Relaxed structures: F-43m BP(110) on F-43m GaN(110)

1 cell of BP(110) on 1 of GaN(110), with [1-10] along [1-10]; the film is strained by −0.7% and −0.7% in the plane and +0.4% along its normal. The learned potential PET-MAD placed the film on the substrate, for up to three pairs of terminations. DFT then relaxed up to 6 Å on each side of the interface, with the rest of the substrate held and the rest of the film rigid, and the same atoms of each slab alone.

The strained slab of F-43m BP(110) alone (14 B and 14 P atoms), relaxed in r2SCAN+rVV10:
28
Lattice="3.1795 0 0 0 4.4965 0 0 0 34.56" pbc="T T F"
P 3.17 3.041 6.684
B 1.581 2.095 7.168
P 1.581 0.697 8.441
B 3.171 4.089 8.431
P 3.17 2.967 10.041
B 1.58 1.841 10.062
P 1.58 0.713 11.659
B 3.17 4.082 11.656
B 1.579 1.835 13.262
P 3.169 2.964 13.262
P 1.579 0.715 14.868
B 3.168 4.083 14.868
B 1.579 1.835 16.475
P 3.169 2.964 16.475
P 1.579 0.715 18.081
B 3.168 4.083 18.081
B 1.579 1.835 19.687
P 3.169 2.964 19.687
P 1.579 0.715 21.293
B 3.168 4.083 21.293
B 1.579 1.835 22.9
P 3.169 2.964 22.899
P 1.58 0.72 24.509
B 3.17 4.086 24.494
B 1.581 1.835 26.133
P 3.17 2.942 26.111
B 3.169 4.33 27.391
P 1.58 0.773 27.867
